Relaxed surfaces of C3Ti2Re (P63/mmc)

Miller indices refer to the conventional cell with roughly a = 3.0 Å, c = 15.4 Å. A slab's termination, or an adsorbate's site, needn't be the most stable one. Unless it was free, the lattice is the bulk crystal's, which may come from another functional.

A (10-10) slab (24 C, 8 Re and 16 Ti atoms), relaxed in r2SCAN:
48
Lattice="2.9819 0 0 0 15.564 0 0 0 27.6118" pbc="T T F"
Re 0 11.673 7.636
C 1.491 10.382 8.278
C 1.491 12.964 8.278
Ti 0 9.133 9.155
Ti 0 14.213 9.155
C 1.491 7.811 9.885
C 1.491 15.535 9.885
Re 1.491 11.673 10.082
Ti 0 1.23 10.79
Ti 0 6.552 10.79
C 0 10.391 10.864
C 0 12.954 10.864
C 1.491 2.611 11.516
C 1.491 5.171 11.516
Ti 1.491 9.016 11.695
Ti 1.491 14.33 11.695
Re 0 3.891 12.374
C 0 0.021 12.502
C 0 7.761 12.502
Re 0 11.673 12.588
Ti 1.491 1.279 13.355
Ti 1.491 6.502 13.355
C 1.491 10.408 13.443
C 1.491 12.938 13.443
C 0 2.626 14.169
C 0 5.156 14.169
Ti 0 9.061 14.257
Ti 0 14.284 14.257
Re 1.491 3.891 15.024
C 1.491 7.803 15.11
C 1.491 15.543 15.11
Re 1.491 11.673 15.238
Ti 0 1.234 15.917
Ti 0 6.548 15.917
C 0 10.393 16.096
C 0 12.953 16.096
C 1.491 2.609 16.748
C 1.491 5.173 16.748
Ti 1.491 9.012 16.822
Ti 1.491 14.334 16.822
Re 0 3.891 17.53
C 0 0.029 17.727
C 0 7.753 17.727
Ti 1.491 1.351 18.457
Ti 1.491 6.431 18.457
C 0 2.6 19.334
C 0 5.182 19.334
Re 1.491 3.891 19.976

A (20-21) slab (48 C, 16 Re and 32 Ti atoms), relaxed in r2SCAN with the first 47 atoms held:
96
Lattice="2.9819 0 0 1.4909 31.2349 0 0 0 28.211" pbc="T T F"
Ti 2.982 21.756 11.645
Re 2.982 3.451 11.854
Ti 1.491 13.929 11.859
C 2.982 25.598 11.964
C 2.982 7.328 12.175
C 1.491 17.771 12.178
C 2.982 28.12 12.173
C 1.491 20.294 12.387
Ti 1.491 0.728 12.492
Re 2.982 11.206 12.497
Ti 1.491 24.136 12.706
C 2.982 15.084 12.819
Ti 1.491 6.031 12.932
Re 2.982 18.961 13.14
Ti 1.491 29.44 13.146
C 1.491 9.874 13.25
C 2.982 2.047 13.465
C 1.491 12.396 13.46
C 2.982 22.839 13.462
C 2.982 4.57 13.674
Ti 1.491 16.238 13.778
Re 2.982 26.717 13.784
Ti 2.982 8.412 13.993
C 2.982 30.594 14.106
Ti 1.491 21.542 14.218
Re 1.491 3.237 14.427
Ti 2.982 13.716 14.433
C 1.491 25.384 14.537
C 1.491 7.115 14.749
C 1.491 27.907 14.746
C 2.982 17.558 14.751
C 2.982 20.08 14.961
Ti 2.982 0.514 15.065
Re 1.491 10.993 15.071
Ti 2.982 23.923 15.28
C 1.491 14.87 15.392
Ti 2.982 5.818 15.505
Re 1.491 18.748 15.714
Ti 2.982 29.226 15.72
C 2.982 9.66 15.824
C 1.491 1.834 16.038
C 2.982 12.183 16.033
C 1.491 22.626 16.036
C 1.491 4.356 16.248
Ti 2.982 16.025 16.352
Re 1.491 26.503 16.357
Ti 1.491 8.198 16.566
Re 2.982 11.623 7.598
C 1.491 10.275 8.137
Ti 1.491 29.778 8.134
C 1.491 12.866 8.344
Re 2.982 27.217 8.848
Ti 2.982 8.939 8.918
C 2.982 30.972 8.852
Ti 2.982 14.05 9.333
C 1.491 25.81 9.335
C 1.491 7.559 9.553
C 1.491 28.382 9.692
Ti 2.982 0.969 9.965
Re 1.491 11.42 10.018
C 1.491 15.313 10.193
Ti 2.982 24.483 10.161
Ti 2.982 6.231 10.384
Ti 2.982 29.625 10.592
C 2.982 10.073 10.693
C 1.491 2.248 10.829
C 1.491 23.075 10.81
C 2.982 12.632 10.902
C 1.491 4.804 11.049
Ti 2.982 16.47 11.245
Re 1.491 26.94 11.268
Ti 1.491 8.635 11.445
C 1.491 30.834 11.521
C 1.491 30.387 16.726
Ti 2.982 21.301 16.757
Re 2.982 3.03 16.921
Ti 1.491 13.477 16.963
C 1.491 17.304 17.305
C 2.982 6.894 17.39
C 2.982 25.21 17.388
C 1.491 19.854 17.523
Ti 1.491 0.411 17.598
C 2.982 26.594 17.719
Ti 1.491 23.589 17.896
Ti 1.491 5.499 18.025
C 2.982 14.625 18.013
Re 2.982 18.502 18.19
C 2.982 1.581 18.597
C 2.982 22.346 18.689
C 2.982 4.174 18.809
Ti 1.491 15.878 18.877
Re 1.491 2.823 19.341
Ti 1.491 20.944 19.302
C 2.982 17.052 19.864
C 2.982 19.632 20.092
Re 1.491 18.289 20.621

A (10-11) slab (30 C, 10 Re and 20 Ti atoms), relaxed in r2SCAN with the first 29 atoms held:
60
Lattice="2.9819 0 0 1.4909 15.7768 0 0 0 29.1251" pbc="T T F"
Re 1.491 2.57 11.585
Ti 2.982 7.763 11.574
Ti 1.491 15.581 11.999
C 1.491 6.409 12.222
Ti 2.982 13.013 12.445
Ti 2.982 5.055 12.87
Re 1.491 10.247 12.859
C 1.491 1.04 13.076
C 1.491 3.537 13.49
C 2.982 8.858 13.501
C 1.491 14.086 13.496
C 2.982 11.355 13.915
Re 2.982 2.148 14.132
Ti 1.491 7.341 14.122
Ti 2.982 15.159 14.546
C 2.982 5.986 14.769
Ti 1.491 12.591 14.993
Ti 1.491 4.632 15.417
Re 2.982 9.825 15.406
C 2.982 0.618 15.624
C 2.982 3.114 16.038
C 1.491 8.435 16.048
C 2.982 13.663 16.043
C 1.491 10.932 16.463
Re 1.491 1.725 16.68
Ti 2.982 6.918 16.669
Ti 1.491 14.736 17.094
C 1.491 5.564 17.317
Ti 2.982 12.168 17.54
Ti 2.982 13.759 7.492
Re 1.491 11.155 7.996
C 1.491 14.893 8.295
C 2.982 9.713 8.361
C 2.982 12.241 8.935
Ti 1.491 8.321 9.07
Ti 1.491 0.256 9.505
C 2.982 6.877 9.615
Ti 1.491 13.411 9.924
Ti 1.491 5.472 10.34
Re 2.982 10.68 10.389
C 2.982 1.461 10.46
C 2.982 3.995 10.891
C 2.982 14.536 10.948
C 1.491 9.271 10.951
C 1.491 11.793 11.406
Ti 2.982 4.191 17.932
Re 1.491 9.37 17.869
C 1.491 0.163 18.148
C 1.491 2.69 18.571
C 1.491 13.227 18.639
C 2.982 8.031 18.854
Re 2.982 1.289 19.132
Ti 1.491 6.37 19.243
C 2.982 9.382 19.264
Ti 2.982 14.402 19.604
C 2.982 5.076 19.943
Ti 1.491 3.632 20.438
C 1.491 15.482 20.688
C 2.982 2.263 21.12
Re 1.491 0.88 21.528

A (10-14) slab (30 C, 10 Re and 20 Ti atoms), relaxed in r2SCAN:
60
Lattice="2.9819 0 0 0 18.6798 0 0 0 26.1012" pbc="T T F"
Ti 0 10.601 7.44
C 0 8.7 8.022
C 1.491 11.465 8.482
C 1.491 2.335 8.714
C 1.491 5.43 8.745
C 1.491 17.817 8.674
Ti 0 0.785 8.782
Ti 0 3.891 8.829
Re 0 6.957 8.941
Re 0 16.459 9.039
C 0 14.391 9.401
Ti 1.491 9.449 9.485
Ti 0 12.312 9.805
C 1.491 7.444 10.302
C 0 10.129 10.845
C 0 0.844 10.87
Ti 1.491 2.319 10.869
C 0 3.942 10.946
Re 1.491 14.805 10.914
Ti 1.491 17.986 10.934
Re 1.491 5.438 11.019
C 0 16.379 10.979
C 1.491 12.81 11.495
Ti 0 8.093 11.689
Ti 1.491 10.758 12.15
C 0 6.022 12.433
Ti 0 0.857 13.025
Re 0 13.352 12.998
C 1.491 14.867 13.035
C 1.491 2.501 13.067
Re 0 4.016 13.103
C 1.491 8.684 13.051
Ti 0 16.51 13.076
C 1.491 18.024 13.051
C 0 11.346 13.668
Ti 1.491 6.61 13.951
Ti 0 9.275 14.412
C 1.491 4.557 14.606
C 0 0.989 15.122
Re 1.491 11.929 15.082
Re 1.491 2.562 15.187
C 0 13.426 15.155
Ti 1.491 15.049 15.232
C 0 16.523 15.232
Ti 1.491 18.061 15.167
C 0 7.238 15.257
C 1.491 9.924 15.799
Ti 0 5.055 16.296
Ti 1.491 7.919 16.616
C 0 2.977 16.701
Re 0 0.908 17.062
Re 0 10.411 17.16
Ti 0 13.477 17.272
Ti 0 16.583 17.319
C 1.491 11.938 17.356
C 1.491 15.032 17.388
C 1.491 18.231 17.427
C 1.491 5.903 17.62
C 0 8.668 18.079
Ti 0 6.767 18.662
